Relaxed surfaces of ScTi2N2 (R-3m)

Miller indices refer to the conventional cell with roughly a = 3.1 Å, c = 21.5 Å. A slab's termination, or an adsorbate's site, needn't be the most stable one. Unless it was free, the lattice is the bulk crystal's, which may come from another functional.

A (0001) slab (4 N, 2 Sc and 4 Ti atoms), relaxed in RPBE:
10
Lattice="3.0991 0 0 -1.5495 2.6839 0 0 0 27.2902" pbc="T T F"
Ti 0 0 7.513
N 1.55 0.895 8.5
Sc 0 1.789 9.94
N 0 0 11.314
Ti 1.55 0.895 12.395
Ti 0 1.789 14.896
N 0 0 15.976
Sc 1.55 0.895 17.351
N 0 1.789 18.79
Ti 0 0 19.778

A (0001) slab with OH added as an adsorbate (1 H, 16 N, 1 O, 8 Sc and 16 Ti atoms), relaxed in RPBE with the first 20 atoms held:
42
Lattice="6.1982 0 0 -3.0991 5.3678 0 0 0 27.2902" pbc="T T F"
Ti 0 0 6.263
Ti 3.099 0 6.263
Ti -1.55 2.684 6.263
Ti 1.55 2.684 6.263
N 1.55 0.895 7.25
N 4.649 0.895 7.25
N 0 3.579 7.25
N 3.099 3.579 7.25
Sc 0 1.789 8.69
Sc 3.099 1.789 8.69
Sc -1.55 4.473 8.69
Sc 1.55 4.473 8.69
N 0 0 10.064
N 3.099 0 10.064
N -1.55 2.684 10.064
N 1.55 2.684 10.064
Ti 1.55 0.895 11.145
Ti 4.649 0.895 11.145
Ti 0 3.579 11.145
Ti 3.099 3.579 11.145
Ti 0.002 1.791 13.633
Ti 3.101 1.79 13.641
Ti -1.548 4.475 13.641
Ti 1.551 4.475 13.641
N 3.101 0.001 14.716
N -1.549 2.686 14.718
N 1.553 2.686 14.718
N -3.098 5.367 14.718
Sc 1.543 0.901 16.103
Sc 4.658 0.901 16.103
Sc 0.002 3.571 16.103
Sc 3.1 3.58 16.117
N 0.002 1.791 17.484
N 3.101 1.789 17.512
N -1.546 4.476 17.512
N 1.55 4.475 17.511
Ti 3.101 0.002 18.504
Ti 0.001 0.012 18.56
Ti -1.539 2.68 18.561
Ti 1.542 2.68 18.56
O 3.101 3.58 19.83
H 3.102 3.58 20.796

A (0001) slab with OH added as an adsorbate (1 H, 16 N, 1 O, 8 Sc and 16 Ti atoms), relaxed in RPBE with the first 20 atoms held:
42
Lattice="6.1982 0 0 -3.0991 5.3678 0 0 0 27.2902" pbc="T T F"
Ti 0 0 6.263
Ti 3.099 0 6.263
Ti -1.55 2.684 6.263
Ti 1.55 2.684 6.263
N 1.55 0.895 7.25
N 4.649 0.895 7.25
N 0 3.579 7.25
N 3.099 3.579 7.25
Sc 0 1.789 8.69
Sc 3.099 1.789 8.69
Sc -1.55 4.473 8.69
Sc 1.55 4.473 8.69
N 0 0 10.064
N 3.099 0 10.064
N -1.55 2.684 10.064
N 1.55 2.684 10.064
Ti 1.55 0.895 11.145
Ti 4.649 0.895 11.145
Ti 0 3.579 11.145
Ti 3.099 3.579 11.145
Ti 0.011 1.797 13.63
Ti 3.11 1.802 13.644
Ti -1.543 4.478 13.643
Ti 1.564 4.478 13.643
N 0.01 0.004 14.726
N 3.11 0.008 14.709
N -1.542 2.693 14.726
N 1.563 2.693 14.725
Sc 1.558 0.904 16.095
Sc 4.662 0.904 16.096
Sc 0.011 3.583 16.095
Sc 3.11 3.586 16.145
N 0.01 1.797 17.404
N 3.11 1.792 17.553
N -1.535 4.483 17.55
N 1.556 4.483 17.553
Ti 3.108 0.007 18.486
Ti 0.012 0.065 18.567
Ti -1.49 2.664 18.566
Ti 1.51 2.663 18.566
O 0.007 1.795 19.896
H 0.009 1.798 20.865
